Relaxed structures: I-43m Li3NbO4(100) on Fm-3m GeTe(100)

1 cell of Li3NbO4(100) on 4 of GeTe(100), with [001] along [011]; the film is strained by +0.6% and +0.6% in the plane and −0.3% along its normal. The learned potential PET-MAD placed the film on the substrate, for up to three pairs of terminations. DFT then relaxed up to 6 Å on each side of the interface, with the rest of the substrate held and the rest of the film rigid, and the same atoms of each slab alone.

The interface (32 Ge, 60 Li, 20 Nb, 80 O and 32 Te atoms), relaxed in r2SCAN+rVV10:
224
Lattice="8.4071 0 0 0 8.4071 0 0 0 56" pbc="T T F"
Te 0.001 4.084 6.606
Te 4.204 4.084 6.606
Te 0.001 8.287 6.606
Te 4.204 8.287 6.606
Ge 2.103 2.269 6.778
Ge 6.306 2.269 6.778
Ge 2.103 6.472 6.778
Ge 6.306 6.472 6.778
Ge 4.2 0.091 9.44
Ge 8.403 0.091 9.44
Ge 4.2 4.295 9.44
Ge 8.403 4.295 9.44
Te 2.103 2.001 9.56
Te 6.306 2.001 9.56
Te 2.103 6.205 9.56
Te 6.306 6.205 9.56
Te 0 0 12.582
Te 4.204 0 12.582
Ge 2.102 2.102 12.582
Ge 6.305 2.102 12.582
Te 0 4.204 12.582
Te 4.204 4.204 12.582
Ge 2.102 6.305 12.582
Ge 6.305 6.305 12.582
Ge 0 0 15.555
Ge 4.204 0 15.555
Te 2.102 2.102 15.555
Te 6.305 2.102 15.555
Ge 0 4.204 15.555
Ge 4.204 4.204 15.555
Te 2.102 6.305 15.555
Te 6.305 6.305 15.555
Te 0 0 18.527
Te 4.204 0 18.527
Ge 2.102 2.102 18.527
Ge 6.305 2.102 18.527
Te 0 4.204 18.527
Te 4.204 4.204 18.527
Ge 2.102 6.305 18.527
Ge 6.305 6.305 18.527
Ge 0 0 21.499
Ge 4.204 0 21.499
Te 2.102 2.102 21.499
Te 6.305 2.102 21.499
Ge 0 4.204 21.499
Ge 4.204 4.204 21.499
Te 2.102 6.305 21.499
Te 6.305 6.305 21.499
Te 4.199 4.122 24.531
Te 8.404 4.12 24.516
Te 8.402 8.326 24.523
Ge 2.094 2.182 24.626
Ge 6.299 2.182 24.635
Ge 2.094 6.383 24.633
Ge 6.297 6.383 24.577
Te 4.2 8.324 24.559
Ge 4.21 0.223 27.312
Ge 8.399 0.191 27.271
Ge 0.002 4.405 27.262
Ge 4.198 4.41 27.284
Te 2.096 2.041 27.431
Te 6.308 2.049 27.431
Te 2.092 6.244 27.417
Te 6.312 6.234 27.402
O 4.301 5.951 30.352
O 4.195 1.394 30.461
Li 2.052 1.546 30.521
Li 6.218 1.515 30.505
Li 4.243 3.438 30.516
Li 8.319 3.655 30.541
O 6.198 3.852 30.48
Li 1.907 5.809 30.506
O 8.21 5.825 30.478
Li 0.13 7.806 30.547
O 2.184 7.827 30.521
O 6.111 7.776 30.493
O 8.368 1.555 30.645
O 2.032 3.658 30.642
Nb 6.33 5.724 30.703
Nb 4.064 7.924 30.751
Nb 8.218 1.421 32.492
Nb 2.192 3.797 32.481
O 6.35 1.569 32.641
O 4.063 3.642 32.628
Li 6.104 3.632 32.618
O 2.042 5.666 32.641
O 6.245 5.773 32.558
Li 8.392 5.919 32.648
O 4.137 7.858 32.596
Li 4.32 1.602 32.664
O 1.958 1.659 32.705
O 0.041 3.564 32.697
Li 2.006 7.699 32.664
O 8.377 7.96 32.651
Li 4.182 5.775 32.83
Li 6.231 7.841 32.792
O 0.051 1.661 34.626
O 1.947 3.561 34.623
Li 6.236 5.79 34.587
Li 4.175 7.84 34.605
O 4.049 1.581 34.701
Li 6.095 1.599 34.679
Li 4.325 3.618 34.675
O 6.361 3.642 34.695
O 8.375 5.658 34.697
Li 2.009 5.918 34.678
Li 8.397 7.702 34.681
O 2.031 7.971 34.706
Nb 2.181 1.431 34.842
Nb 8.227 3.79 34.84
O 4.174 5.774 34.804
O 6.235 7.85 34.805
O 2.041 1.577 36.706
O 8.368 3.643 36.704
Nb 4.02 5.626 36.664
Nb 6.388 7.999 36.666
O 6.236 1.458 36.81
Li 4.186 1.72 36.827
Li 6.223 3.502 36.827
O 4.174 3.761 36.809
Li 0.109 5.803 36.827
O 2.153 5.774 36.809
Li 1.893 7.824 36.827
O 8.256 7.851 36.807
Li 8.395 1.591 36.949
Li 2.014 3.627 36.949
O 6.16 5.871 36.881
O 4.247 7.757 36.883
Li 2.018 1.597 38.724
Li 8.389 3.625 38.723
Li 6.217 1.718 38.846
Li 4.193 3.501 38.847
Li 1.893 5.793 38.845
O 4.262 5.857 38.791
Li 0.112 7.83 38.845
O 6.146 7.77 38.79
O 4.168 1.458 38.865
O 6.243 3.763 38.866
O 8.256 5.783 38.862
O 2.152 7.842 38.863
O 8.376 1.57 38.968
O 2.033 3.65 38.968
Nb 6.39 5.63 39.009
Nb 4.018 7.999 39.007
Nb 8.224 1.423 40.83
Nb 2.184 3.796 40.832
O 6.244 5.781 40.872
O 4.165 7.847 40.87
Li 4.312 1.599 40.993
O 6.357 1.571 40.974
O 1.957 1.667 41.046
O 0.044 3.553 41.049
O 4.052 3.647 40.972
Li 6.097 3.62 40.993
O 2.032 5.662 40.976
Li 8.389 5.924 40.992
Li 2.02 7.706 40.993
O 8.377 7.965 40.975
Li 4.192 5.794 41.114
Li 6.218 7.83 41.115
Li 6.222 5.801 42.89
Li 4.186 7.828 42.889
O 4.053 1.579 43.028
Li 6.096 1.589 43.011
O 0.058 1.653 42.957
O 1.942 3.566 42.956
Li 4.315 3.627 43.01
O 6.355 3.639 43.029
O 8.372 5.661 43.031
Li 2.013 5.922 43.011
Li 8.396 7.704 43.013
O 2.039 7.967 43.031
O 4.173 5.774 43.133
O 6.237 7.853 43.134
Nb 2.186 1.427 43.175
Nb 8.221 3.795 43.173
O 2.041 1.577 45.038
O 8.368 3.643 45.035
Nb 4.02 5.626 44.996
Nb 6.388 7.999 44.997
O 6.237 1.46 45.133
O 4.171 3.76 45.132
O 2.152 5.779 45.131
O 8.257 7.846 45.13
Li 8.385 1.584 45.234
Li 4.196 1.717 45.156
Li 6.212 3.502 45.155
Li 2.023 3.632 45.237
Li 0.109 5.807 45.155
O 6.151 5.868 45.205
Li 1.898 7.818 45.155
O 4.257 7.76 45.205
Li 2.031 1.577 47.007
Li 8.377 3.639 47.013
O 4.251 5.858 47.127
O 6.159 7.767 47.127
O 4.17 1.466 47.191
O 8.357 1.552 47.241
Li 6.213 1.721 47.171
Li 4.202 3.491 47.173
O 2.056 3.661 47.241
O 6.242 3.752 47.188
Li 1.888 5.805 47.172
O 8.266 5.776 47.186
Li 0.119 7.817 47.17
O 2.144 7.85 47.19
Nb 6.398 5.62 47.342
Nb 4.014 8.005 47.346
Nb 8.294 1.49 49.087
Nb 2.119 3.723 49.088
O 6.249 5.768 49.183
O 4.164 7.852 49.186
Li 4.301 1.622 49.324
Li 6.136 3.6 49.319
Li 4.144 5.744 49.293
Li 0.012 5.894 49.321
Li 1.992 7.726 49.326
Li 6.272 7.871 49.295
O 6.42 1.61 49.357
O 1.903 1.706 49.419
O 0.092 3.515 49.402
O 3.993 3.607 49.355
O 2.001 5.596 49.359
O 0.002 8.023 49.356

The strained slab of I-43m Li3NbO4(100) alone (60 Li, 20 Nb and 80 O atoms), relaxed in r2SCAN+rVV10:
160
Lattice="8.4071 0 0 0 8.4071 0 0 0 32" pbc="T T F"
O 4.301 5.904 6.484
O 6.102 7.707 6.476
O 4.206 1.388 6.556
Li 2.071 1.535 6.604
Li 6.194 1.683 6.577
Li 4.212 3.523 6.578
Li 8.337 3.675 6.604
O 6.2 3.819 6.556
Li 1.923 5.814 6.579
O 8.192 5.81 6.557
Li 0.089 7.798 6.577
O 2.214 7.803 6.556
O 8.367 1.562 6.722
O 2.04 3.643 6.723
Nb 6.318 5.694 6.823
Nb 4.089 7.92 6.824
Nb 8.218 1.414 8.562
Nb 2.189 3.792 8.563
Li 4.315 1.596 8.733
O 6.349 1.565 8.72
O 4.058 3.641 8.721
Li 6.091 3.609 8.731
O 2.038 5.661 8.721
O 6.252 5.761 8.668
Li 8.4 5.921 8.733
Li 2.006 7.695 8.734
O 4.155 7.855 8.669
O 8.369 7.952 8.722
O 1.956 1.648 8.783
O 0.044 3.559 8.782
Li 4.172 5.774 8.904
Li 6.235 7.839 8.908
O 0.051 1.654 10.706
O 1.948 3.554 10.706
Li 6.232 5.78 10.684
Li 4.172 7.835 10.684
O 4.047 1.574 10.781
Li 6.093 1.596 10.761
Li 4.315 3.61 10.76
O 6.359 3.634 10.78
O 8.376 5.652 10.781
Li 2.006 5.914 10.76
Li 8.4 7.699 10.762
O 2.03 7.964 10.783
Nb 2.178 1.425 10.922
Nb 8.227 3.783 10.921
O 4.171 5.771 10.885
O 6.233 7.844 10.886
Nb 4.019 5.621 12.745
Nb 6.386 7.994 12.746
O 2.039 1.572 12.786
O 8.366 3.638 12.784
O 6.234 1.453 12.89
Li 4.184 1.715 12.907
Li 6.221 3.497 12.907
O 4.172 3.756 12.889
Li 0.107 5.797 12.907
O 2.151 5.769 12.889
Li 1.891 7.818 12.907
O 8.254 7.845 12.887
Li 8.393 1.585 13.029
Li 2.013 3.621 13.029
O 6.159 5.865 12.961
O 4.246 7.752 12.963
Li 2.017 1.592 14.804
Li 8.387 3.619 14.803
O 4.166 1.452 14.945
Li 6.215 1.713 14.926
Li 4.191 3.495 14.927
O 6.241 3.758 14.946
Li 1.891 5.788 14.925
O 8.255 5.777 14.942
O 4.26 5.851 14.871
Li 0.11 7.825 14.925
O 2.15 7.837 14.943
O 6.144 7.764 14.87
O 8.374 1.565 15.048
O 2.031 3.644 15.048
Nb 6.388 5.625 15.089
Nb 4.016 7.993 15.087
Nb 8.222 1.417 16.91
Nb 2.182 3.79 16.912
O 4.163 7.841 16.95
O 6.242 5.776 16.952
Li 4.311 1.594 17.073
O 6.355 1.565 17.054
O 1.955 1.662 17.126
O 0.042 3.548 17.129
O 4.05 3.642 17.052
Li 6.095 3.615 17.073
O 2.031 5.656 17.056
Li 8.387 5.918 17.073
Li 2.018 7.7 17.073
O 8.375 7.959 17.055
Li 4.19 5.789 17.195
Li 6.216 7.825 17.195
O 0.056 1.648 19.037
O 1.941 3.561 19.036
Li 6.22 5.796 18.97
Li 4.184 7.823 18.969
O 4.051 1.574 19.108
Li 6.094 1.584 19.091
Li 4.314 3.621 19.09
O 6.354 3.633 19.109
O 8.37 5.656 19.11
Li 2.011 5.916 19.091
Li 8.395 7.699 19.093
O 2.038 7.961 19.111
O 4.171 5.768 19.213
O 6.235 7.848 19.214
Nb 2.184 1.421 19.255
Nb 8.219 3.789 19.253
O 2.039 1.572 21.118
O 8.366 3.638 21.116
Nb 4.019 5.621 21.076
Nb 6.386 7.994 21.077
O 6.236 1.454 21.213
Li 4.194 1.711 21.236
Li 6.211 3.496 21.235
O 4.169 3.754 21.212
Li 0.107 5.801 21.235
O 2.15 5.774 21.211
Li 1.897 7.813 21.235
O 8.255 7.84 21.21
Li 8.383 1.578 21.314
Li 2.021 3.626 21.317
O 6.149 5.862 21.285
O 4.255 7.754 21.285
Li 2.029 1.571 23.087
Li 8.375 3.634 23.093
O 4.249 5.852 23.207
O 6.157 7.762 23.207
O 4.168 1.46 23.271
O 8.355 1.546 23.321
Li 6.211 1.716 23.251
Li 4.2 3.486 23.253
O 2.054 3.655 23.321
O 6.24 3.747 23.268
Li 1.886 5.8 23.252
O 8.264 5.771 23.266
Li 0.117 7.811 23.25
O 2.143 7.844 23.27
Nb 6.397 5.615 23.422
Nb 4.012 7.999 23.425
Nb 8.292 1.485 25.167
Nb 2.117 3.717 25.168
O 6.247 5.763 25.263
O 4.163 7.846 25.266
Li 4.299 1.616 25.404
O 6.419 1.605 25.437
O 3.991 3.601 25.435
Li 6.135 3.594 25.399
O 1.999 5.591 25.439
Li 4.143 5.738 25.373
Li 0.01 5.888 25.401
Li 1.99 7.721 25.406
Li 6.27 7.866 25.375
O 0 8.018 25.436
O 1.901 1.7 25.5
O 0.09 3.51 25.482
